Relaxed structures from a DFT study of C on Si's site next to P on Si's site in Si3N4 (P63/m)

They can include metastable forms and reference structures, such as a clean host or a free molecule. Learned potentials proposed many of the starting structures, and made any amorphous part.

A periodic cell (CN96PSi70, charge -1), relaxed in DD-r2SCAN (24.8% exact exchange):
168
Lattice="0 -13.1054 0 11.3496 -6.5527 0 -3.7832 6.5527 11.5686" pbc="T T T"
N 8.591 -15.269 0.725
Si 5.357 -14.609 0.731
Si 9.991 -14.251 0.707
N 5.183 -12.886 0.731
N 1.394 -11.118 0.733
N 8.92 -11.124 0.699
Si -0.197 -10.437 0.735
Si 7.34 -10.432 0.714
N 0.029 -8.728 0.742
N 4.886 -8.676 0.717
N 7.509 -8.689 0.692
Si 1.62 -8.056 0.749
Si 9.131 -8.043 0.735
P 6.206 -7.648 0.727
N 1.397 -6.341 0.727
N 9.004 -6.337 0.726
N 5.14 -4.532 0.681
Si 3.561 -3.868 0.71
N 3.761 -2.158 0.727
N 0.972 -2.126 0.741
Si 2.388 -1.124 0.736
N 6.222 -6.696 1.92
Si 5.989 -5.069 2.103
N 10.341 -17.487 2.173
Si 7.778 -15.76 2.172
N 6.2 -15.05 2.169
N 2.399 -13.27 2.175
N 9.942 -13.299 2.156
Si 5.163 -11.933 2.179
Si 9.745 -11.581 2.158
Si 2.242 -11.538 2.182
N 6.563 -10.923 2.17
N 3.829 -10.843 2.193
N 2.495 -8.469 2.192
N 9.887 -8.544 2.199
Si 1.361 -5.387 2.166
Si 8.93 -5.396 2.178
N -0.02 -4.353 2.165
N 2.752 -4.369 2.152
N 7.568 -4.351 2.161
Si 0.155 -2.639 2.182
Si 4.127 -9.113 2.25
N 5.149 -4.605 3.549
N 8.585 -15.262 3.617
Si 5.363 -14.614 3.614
Si 9.984 -14.251 3.604
N 5.179 -12.896 3.615
N 1.381 -11.129 3.623
N 8.921 -11.13 3.611
Si -0.204 -10.439 3.618
Si 7.334 -10.426 3.646
N 0.017 -8.729 3.603
Si 1.607 -8.055 3.621
Si 9.025 -8.052 3.65
N 1.392 -6.339 3.61
N 8.98 -6.337 3.617
Si 3.584 -3.899 3.59
N 3.777 -2.182 3.608
N 0.988 -2.137 3.606
Si 2.404 -1.141 3.608
N 4.915 -8.666 3.733
N 7.43 -8.708 3.727
C 6.196 -8.176 4.386
N 6.241 -6.796 4.961
Si 6 -5.118 4.96
N 2.773 -4.392 5.037
N 7.567 -4.373 5.047
Si 5.153 -11.969 5.076
Si 2.199 -11.602 5.069
N 6.563 -10.989 5.087
N 3.778 -10.941 5.076
Si 4.008 -9.228 5.098
N 2.416 -8.524 5.068
N -1.396 -6.761 5.055
Si 1.373 -5.398 5.055
Si 8.936 -5.41 5.062
Si -1.583 -5.043 5.053
N -0.002 -4.361 5.053
Si 7.773 -2.672 5.058
Si 0.184 -2.646 5.052
N -1.394 -1.96 5.06
N 6.199 -1.956 5.057
N 2.379 -0.215 5.063
N -1.012 2.169 5.061
Si 6.193 -7.866 6.297
N 5.167 -4.656 6.438
N 8.575 -15.279 6.51
N 5.169 -12.919 6.521
N 1.361 -11.163 6.515
N 8.951 -11.187 6.513
Si -0.214 -10.451 6.509
Si 7.38 -10.48 6.524
N -0.003 -8.742 6.507
Si 1.584 -8.073 6.51
Si 9.156 -8.078 6.529
Si -1.379 -7.71 6.504
N 1.402 -6.353 6.5
N 8.996 -6.357 6.509
Si 3.606 -3.931 6.476
N 1.008 -2.175 6.5
N 3.79 -2.214 6.5
Si 5.367 -1.527 6.508
Si 2.415 -1.176 6.497
N 4.734 -8.755 6.567
N 7.625 -8.8 6.591
N 6.177 -6.835 7.878
Si 1.386 -5.414 7.947
Si 5.989 -5.138 7.889
N 2.787 -4.41 7.93
N 7.559 -4.394 7.944
N 2.388 -0.233 7.947
Si -2.413 1.134 7.95
Si 5.154 -11.968 7.964
N 6.565 -10.977 7.97
N 3.771 -10.944 7.981
Si 3.966 -9.227 7.989
N 2.384 -8.53 7.974
N -1.398 -6.774 7.96
Si -1.57 -5.058 7.958
N 0.011 -4.382 7.957
Si 0.216 -2.674 7.952
Si 7.768 -2.689 7.954
N -1.341 -1.956 7.976
N 6.199 -1.971 7.955
Si 2.195 1.485 7.955
N -1.021 2.166 7.955
Si 6.195 -7.713 9.345
Si 7.369 -10.448 9.404
N -0.01 -8.746 9.416
N 4.794 -8.737 9.417
N 7.581 -8.747 9.43
Si 1.57 -8.068 9.413
Si -1.386 -7.712 9.408
N 1.399 -6.349 9.403
N -2.396 -4.589 9.403
N 5.159 -4.636 9.354
Si 3.596 -3.922 9.373
N 1.031 -2.193 9.397
N 3.796 -2.211 9.389
Si -2.189 -1.517 9.415
Si 5.37 -1.523 9.401
Si 2.422 -1.19 9.378
N -2.374 0.2 9.406
N 5.183 0.192 9.413
N 1.355 1.92 9.399
Si -0.216 2.65 9.4
N -2.787 4.383 9.408
N 6.17 -6.767 10.821
N -1.411 -6.749 10.847
Si 1.381 -5.402 10.847
Si 5.976 -5.054 10.817
N 2.776 -4.387 10.83
N 7.557 -4.368 10.849
N 2.378 -0.256 10.838
Si -2.419 1.149 10.845
Si 2.194 1.501 10.849
N -1.034 2.178 10.842
Si 5.172 -11.955 10.852
N 3.781 -10.937 10.851
N 6.569 -10.942 10.855
Si 3.992 -9.219 10.859
N 2.411 -8.509 10.856
Si -1.573 -5.029 10.853
N 0.015 -4.358 10.868
Si 0.237 -2.655 10.854
Si 7.759 -2.66 10.857
N 6.173 -1.974 10.861
N -1.332 -1.943 10.866

A periodic cell (CN96PSi70, charge +1), relaxed in r2SCAN:
168
Lattice="0 -13.173 0 11.4081 -6.5865 0 -3.8027 6.5865 11.6245" pbc="T T T"
N 8.623 -15.368 0.72
Si 5.4 -14.686 0.731
Si 10.022 -14.341 0.701
N 5.232 -12.95 0.746
N 1.386 -11.194 0.73
N 8.975 -11.207 0.72
Si -0.21 -10.507 0.722
N -0.002 -8.79 0.716
N 4.807 -8.775 0.732
Si 1.581 -8.102 0.72
Si 9.202 -8.099 0.737
N 1.4 -6.379 0.728
N 8.99 -6.379 0.724
Si 3.583 -3.91 0.734
N 1.028 -2.181 0.728
N 3.81 -2.193 0.731
Si 2.424 -1.153 0.729
Si 7.408 -10.478 0.751
N 7.594 -8.758 0.787
Si 6.188 -7.766 0.826
N 5.167 -4.644 0.759
N 10.388 -17.601 2.178
Si 7.812 -15.871 2.172
N 6.233 -15.153 2.18
N 2.405 -13.361 2.181
N 9.996 -13.398 2.162
Si 5.198 -12.016 2.202
Si 9.814 -11.679 2.161
Si 2.223 -11.638 2.185
N 3.832 -10.943 2.22
Si 4.001 -9.231 2.167
N 2.423 -8.544 2.184
N 10.056 -8.539 2.173
Si 8.988 -5.455 2.188
Si 1.367 -5.43 2.181
Si 5.984 -5.047 2.228
N -0.017 -4.392 2.191
N 2.763 -4.4 2.183
N 7.589 -4.428 2.183
Si 0.214 -2.67 2.182
N 6.628 -10.99 2.254
N 5.979 -6.849 2.408
N 8.621 -15.382 3.628
Si 5.395 -14.705 3.633
Si 10.014 -14.345 3.622
N 5.218 -12.976 3.632
N 8.928 -11.306 3.626
N 1.388 -11.19 3.637
Si -0.211 -10.51 3.631
P 7.463 -10.476 3.63
N 7.712 -8.952 3.633
N -0.008 -8.792 3.626
N 4.833 -8.564 3.632
Si 1.571 -8.101 3.632
Si 9.18 -8.15 3.632
C 5.638 -7.447 3.633
N 1.4 -6.38 3.635
N 8.988 -6.415 3.63
N 5.147 -4.539 3.633
Si 3.547 -3.875 3.636
N 1.029 -2.175 3.637
N 3.792 -2.172 3.637
Si 2.416 -1.132 3.642
N 5.978 -6.849 4.858
N 6.628 -10.991 5.006
N 3.832 -10.944 5.047
Si 5.983 -5.048 5.039
Si 5.198 -12.016 5.062
Si 2.223 -11.639 5.091
Si 4.001 -9.231 5.097
N 2.424 -8.544 5.08
N -1.412 -6.811 5.081
Si 8.987 -5.456 5.071
Si 1.368 -5.43 5.089
Si -1.594 -5.092 5.091
N -0.016 -4.391 5.078
N 2.763 -4.398 5.09
N 7.588 -4.428 5.076
Si 0.215 -2.669 5.091
Si 7.811 -2.699 5.086
N -1.352 -1.952 5.092
N 6.232 -1.98 5.085
N 2.407 -0.189 5.104
N -1.02 2.156 5.082
Si 6.187 -7.766 6.439
N 8.621 -15.37 6.536
N 5.232 -12.95 6.519
N 1.388 -11.197 6.546
N 8.976 -11.203 6.53
Si -0.21 -10.51 6.538
Si 7.408 -10.478 6.509
N -0.002 -8.792 6.532
N 4.808 -8.776 6.531
N 7.593 -8.758 6.479
Si 1.581 -8.102 6.543
Si 9.201 -8.099 6.526
Si -1.387 -7.757 6.536
N 1.403 -6.378 6.543
N 8.986 -6.381 6.534
N 5.164 -4.645 6.508
Si 3.583 -3.908 6.54
N 1.029 -2.177 6.547
N 3.81 -2.191 6.547
Si 5.401 -1.513 6.535
Si 2.426 -1.15 6.561
N 6.182 -6.802 7.906
Si 5.189 -12.01 7.981
N 3.801 -10.979 7.982
N 6.587 -10.98 7.958
Si 4 -9.266 7.994
N 2.423 -8.552 7.991
N -1.415 -6.797 7.985
Si 1.38 -5.426 7.998
Si -1.594 -5.07 7.99
Si 6.006 -5.076 7.966
N -0.004 -4.387 7.995
N 2.782 -4.403 8
N 7.594 -4.393 7.987
Si 0.209 -2.668 7.994
Si 7.809 -2.677 7.994
N -1.381 -1.967 7.986
N 6.227 -1.965 7.991
N 2.399 -0.209 8.027
Si -2.43 1.157 7.988
Si 2.21 1.514 8.009
N -1.016 2.164 7.992
Si 7.393 -10.497 9.429
N -0.002 -8.784 9.442
N 4.819 -8.762 9.431
N 7.602 -8.78 9.417
Si 1.587 -8.101 9.448
Si -1.386 -7.745 9.443
Si 6.221 -7.741 9.395
N -2.432 -4.619 9.441
N 5.171 -4.629 9.427
Si -2.216 -1.514 9.437
Si 5.394 -1.513 9.448
N -2.406 0.209 9.443
N 5.213 0.214 9.435
Si -0.211 2.67 9.449
N -2.789 4.408 9.446
N 1.414 -6.373 9.455
Si 3.592 -3.908 9.455
N 1.014 -2.169 9.457
N 3.803 -2.192 9.474
Si 2.421 -1.154 9.495
N 1.374 1.959 9.466
Si 5.179 -12.014 10.894
N 3.795 -10.977 10.895
N 6.589 -11.002 10.888
Si 4.009 -9.261 10.889
N 2.427 -8.55 10.9
N -1.408 -6.793 10.897
N 6.189 -6.8 10.867
Si 1.386 -5.422 10.909
Si -1.595 -5.071 10.896
Si 6.01 -5.073 10.882
N -0.003 -4.392 10.909
N 2.784 -4.391 10.926
N 7.598 -4.39 10.9
Si 0.197 -2.677 10.893
Si 7.812 -2.672 10.903
N -1.381 -1.965 10.896
N 6.224 -1.968 10.903
Si -2.427 1.158 10.897
Si 2.207 1.511 10.926
N -1.02 2.174 10.903
N 2.385 -0.215 10.986

A periodic cell (CN96PSi70, net moment 1 μB), relaxed in r2SCAN:
168
Lattice="0 -13.173 0 11.4081 -6.5865 0 -3.8027 6.5865 11.6245" pbc="T T T"
N 8.636 -15.348 0.732
Si 5.385 -14.687 0.73
Si 10.039 -14.322 0.736
N 5.212 -12.955 0.732
N 1.398 -11.176 0.734
N 8.961 -11.175 0.715
Si -0.198 -10.489 0.738
Si 7.372 -10.483 0.716
N 4.909 -8.721 0.71
N 7.548 -8.732 0.698
Si 1.628 -8.093 0.749
Si 9.18 -8.082 0.73
P 6.238 -7.683 0.71
N 1.403 -6.372 0.728
N 9.05 -6.368 0.725
N 5.165 -4.55 0.68
Si 3.576 -3.886 0.709
N 3.781 -2.169 0.724
N 0.979 -2.135 0.741
Si 2.403 -1.129 0.734
N 0.028 -8.77 0.75
N 6.258 -6.725 1.912
Si 6.02 -5.09 2.103
N 10.394 -17.579 2.184
Si 7.817 -15.843 2.184
N 6.231 -15.133 2.178
N 9.981 -13.364 2.185
N 2.415 -13.342 2.183
Si 5.187 -12.004 2.185
Si 2.246 -11.605 2.189
Si 9.791 -11.635 2.179
N 6.585 -10.974 2.179
N 3.845 -10.906 2.204
Si 4.139 -9.179 2.234
N 9.943 -8.586 2.201
N 2.515 -8.509 2.201
Si 1.366 -5.414 2.175
Si 8.975 -5.42 2.181
N -0.023 -4.375 2.177
N 2.768 -4.394 2.16
N 7.604 -4.373 2.171
Si 0.161 -2.653 2.187
N 8.63 -15.361 3.641
Si 5.392 -14.696 3.63
Si 10.029 -14.328 3.634
N 5.209 -12.967 3.632
N 1.389 -11.184 3.638
N 8.955 -11.167 3.635
Si -0.205 -10.492 3.634
N 0.02 -8.772 3.628
Si 1.618 -8.092 3.636
N 1.395 -6.37 3.625
N 9.014 -6.372 3.629
N 5.167 -4.692 3.578
Si 3.604 -3.936 3.609
N 3.802 -2.209 3.622
N 0.991 -2.144 3.622
Si 2.423 -1.154 3.621
Si 7.355 -10.484 3.658
N 4.983 -8.727 3.733
N 7.458 -8.739 3.737
Si 9.093 -8.087 3.652
C 6.233 -8.032 4.033
N 6.216 -6.969 5.032
Si 6.014 -5.208 4.999
Si 5.174 -12.033 5.096
Si 2.213 -11.658 5.088
N 3.803 -10.98 5.094
N 6.578 -11.024 5.108
Si 4.044 -9.264 5.12
N 2.458 -8.545 5.087
N -1.417 -6.79 5.083
Si 1.372 -5.426 5.077
Si 8.989 -5.442 5.084
Si -1.602 -5.062 5.081
N -0.011 -4.382 5.076
N 2.784 -4.422 5.062
N 7.583 -4.44 5.072
Si 0.182 -2.66 5.071
Si 7.803 -2.715 5.082
N -1.417 -1.978 5.077
N 6.229 -1.984 5.08
N 2.406 -0.213 5.081
N -1.019 2.175 5.084
N 8.622 -15.373 6.533
N 5.202 -12.987 6.547
N 1.373 -11.214 6.538
N 8.983 -11.222 6.544
Si -0.21 -10.502 6.536
N 0.004 -8.784 6.53
Si 1.599 -8.108 6.536
Si 9.192 -8.119 6.55
Si -1.388 -7.751 6.533
N 1.404 -6.383 6.53
N 9.019 -6.393 6.54
N 5.182 -4.724 6.479
Si 3.616 -3.959 6.508
N 1.005 -2.176 6.523
N 3.81 -2.233 6.529
Si 5.395 -1.539 6.535
Si 2.429 -1.182 6.521
Si 7.399 -10.527 6.555
N 4.827 -8.799 6.583
N 7.617 -8.821 6.583
Si 6.233 -7.799 6.558
Si 5.183 -12.033 7.999
N 3.797 -10.997 8.005
N 6.591 -11.021 8.008
Si 4.006 -9.279 8.019
N 2.426 -8.562 7.998
N -1.415 -6.806 7.991
N 6.214 -6.82 7.996
Si 1.386 -5.439 7.984
Si -1.587 -5.081 7.993
Si 6.019 -5.102 7.961
N 0.003 -4.402 7.989
N 2.796 -4.431 7.971
N 7.603 -4.405 7.986
Si 0.207 -2.686 7.979
Si 7.815 -2.689 7.992
N -1.369 -1.974 8.002
N 6.228 -1.988 7.991
N 2.403 -0.228 7.974
Si -2.42 1.146 7.989
Si 2.209 1.497 7.985
N -1.022 2.174 7.987
N -0.001 -8.788 9.446
Si 1.59 -8.107 9.449
Si -1.386 -7.747 9.449
N 1.406 -6.381 9.445
N -2.414 -4.611 9.447
N 5.18 -4.638 9.419
Si 3.6 -3.931 9.423
N 1.026 -2.196 9.429
N 3.809 -2.215 9.432
Si 5.394 -1.53 9.443
Si 2.427 -1.189 9.41
N -2.391 0.204 9.448
N 1.367 1.938 9.436
Si -0.213 2.667 9.44
Si 7.405 -10.502 9.453
N 4.825 -8.774 9.462
N 7.617 -8.787 9.471
Si 6.23 -7.751 9.458
Si -2.2 -1.52 9.458
N 5.214 0.194 9.454
N -2.796 4.412 9.451
Si 5.199 -12.015 10.9
N 3.802 -10.991 10.898
N 6.6 -10.993 10.907
Si 4.012 -9.266 10.913
N 2.428 -8.551 10.903
N -1.415 -6.781 10.895
N 6.197 -6.789 10.905
Si 1.385 -5.432 10.897
Si -1.584 -5.055 10.903
Si 6.006 -5.064 10.888
N 0.012 -4.379 10.916
N 2.783 -4.406 10.884
N 7.596 -4.386 10.901
Si 0.235 -2.669 10.893
Si 7.802 -2.668 10.906
N -1.341 -1.951 10.914
N 6.205 -1.984 10.908
N 2.385 -0.25 10.876
Si -2.43 1.16 10.897
Si 2.204 1.516 10.895
N -1.038 2.191 10.888

A periodic cell (CN96PSi70, charge -1), relaxed in r2SCAN:
168
Lattice="0 -13.173 0 11.4081 -6.5865 0 -3.8027 6.5865 11.6245" pbc="T T T"
N 8.635 -15.347 0.729
Si 5.385 -14.685 0.734
Si 10.042 -14.325 0.71
N 5.21 -12.953 0.734
N 1.399 -11.176 0.737
N 8.966 -11.182 0.703
Si -0.199 -10.491 0.738
Si 7.377 -10.486 0.718
N 0.028 -8.773 0.745
N 4.909 -8.721 0.72
N 7.549 -8.735 0.698
Si 9.178 -8.085 0.739
P 6.238 -7.685 0.732
N 1.405 -6.374 0.73
N 9.05 -6.37 0.729
N 5.166 -4.556 0.684
Si 3.579 -3.888 0.713
N 3.781 -2.17 0.731
N 0.977 -2.137 0.744
Si 2.4 -1.129 0.739
Si 1.628 -8.098 0.752
N 6.253 -6.732 1.936
Si 6.019 -5.095 2.113
N 10.394 -17.578 2.184
Si 7.818 -15.841 2.183
N 6.233 -15.127 2.179
N 9.994 -13.368 2.166
N 2.41 -13.339 2.185
Si 5.19 -11.995 2.189
Si 2.252 -11.598 2.193
Si 9.796 -11.641 2.169
N 6.596 -10.981 2.181
N 3.848 -10.9 2.203
N 9.94 -8.588 2.21
N 2.507 -8.514 2.202
Si 1.369 -5.415 2.177
Si 8.976 -5.424 2.188
N -0.02 -4.376 2.175
N 2.766 -4.392 2.162
N 7.606 -4.373 2.172
Si 0.157 -2.653 2.192
Si 4.147 -9.161 2.26
N 8.629 -15.339 3.634
Si 5.391 -14.689 3.631
Si 10.036 -14.324 3.622
N 5.206 -12.963 3.632
N 1.387 -11.187 3.64
N 8.966 -11.188 3.629
Si -0.206 -10.493 3.636
N 0.017 -8.774 3.62
Si 1.615 -8.097 3.638
N 1.4 -6.372 3.627
N 9.026 -6.37 3.634
N 5.174 -4.629 3.565
Si 3.602 -3.919 3.607
N 3.797 -2.194 3.625
N 0.994 -2.149 3.623
Si 2.416 -1.148 3.625
Si 7.372 -10.482 3.664
N 7.47 -8.754 3.743
Si 9.074 -8.093 3.667
N 4.941 -8.713 3.752
C 6.231 -8.218 4.409
N 6.276 -6.827 4.987
Si 6.031 -5.141 4.984
Si 5.179 -12.031 5.1
Si 2.209 -11.662 5.094
N 3.796 -10.999 5.1
N 6.596 -11.047 5.111
Si 4.027 -9.277 5.123
N 2.429 -8.568 5.092
N -1.403 -6.795 5.079
Si 1.381 -5.426 5.079
Si 8.982 -5.437 5.087
Si -1.591 -5.069 5.078
N -0.002 -4.384 5.078
N 2.787 -4.416 5.062
N 7.607 -4.393 5.072
Si 0.185 -2.66 5.077
Si 7.814 -2.684 5.083
N -1.399 -1.97 5.084
N 6.232 -1.966 5.082
N 2.39 -0.217 5.087
N -1.018 2.18 5.085
Si 6.225 -7.907 6.328
N 8.619 -15.355 6.542
N 1.367 -11.221 6.546
N 8.997 -11.245 6.545
Si -0.215 -10.505 6.54
N -0.003 -8.787 6.539
Si 1.592 -8.115 6.542
Si -1.386 -7.749 6.536
N 1.41 -6.387 6.532
N 9.042 -6.39 6.54
N 5.193 -4.68 6.469
Si 3.625 -3.952 6.507
N 1.014 -2.186 6.531
N 3.81 -2.225 6.531
Si 5.395 -1.535 6.539
Si 2.427 -1.182 6.528
N 5.196 -12.986 6.552
Si 7.419 -10.534 6.556
N 4.759 -8.801 6.598
N 7.664 -8.846 6.624
Si 9.204 -8.119 6.56
N 6.208 -6.869 7.916
Si 6.019 -5.164 7.928
Si 5.181 -12.03 8.003
N 3.79 -11 8.02
N 6.598 -11.034 8.009
Si 3.986 -9.274 8.028
N 2.397 -8.574 8.013
N -1.405 -6.808 7.999
Si 1.393 -5.442 7.985
Si -1.578 -5.084 7.997
N 0.011 -4.404 7.995
N 2.801 -4.433 7.968
N 7.597 -4.416 7.982
Si 0.217 -2.688 7.99
Si 7.808 -2.702 7.992
N -1.347 -1.965 8.014
N 6.231 -1.981 7.994
N 2.399 -0.233 7.985
Si -2.426 1.14 7.988
Si 2.206 1.493 7.993
N -1.027 2.176 7.993
Si 7.406 -10.502 9.45
Si 6.227 -7.751 9.39
N 1.407 -6.382 9.449
N 5.185 -4.66 9.4
N -2.41 -4.613 9.448
Si 3.614 -3.942 9.419
N 1.037 -2.204 9.441
N 3.815 -2.222 9.434
Si 5.397 -1.53 9.447
Si 2.434 -1.195 9.423
N 1.361 1.931 9.444
Si -0.217 2.663 9.445
N -0.01 -8.791 9.461
N 4.819 -8.781 9.463
N 7.62 -8.792 9.475
Si 1.578 -8.109 9.458
Si -1.393 -7.751 9.453
Si -2.2 -1.525 9.46
N -2.386 0.201 9.451
N 5.21 0.192 9.458
N -2.802 4.407 9.453
Si 5.198 -12.017 10.904
N 3.801 -10.992 10.904
N 6.602 -10.999 10.907
Si 4.013 -9.266 10.911
N 2.424 -8.553 10.908
N -1.419 -6.783 10.899
N 6.201 -6.801 10.874
Si 1.388 -5.43 10.9
Si -1.582 -5.055 10.906
Si 6.006 -5.08 10.87
N 0.014 -4.38 10.92
N 2.79 -4.41 10.883
N 7.596 -4.39 10.901
Si 0.238 -2.668 10.905
Si 7.799 -2.674 10.91
N -1.338 -1.953 10.918
N 6.206 -1.984 10.913
N 2.39 -0.254 10.888
Si -2.431 1.155 10.897
Si 2.205 1.51 10.9
N -1.04 2.189 10.894
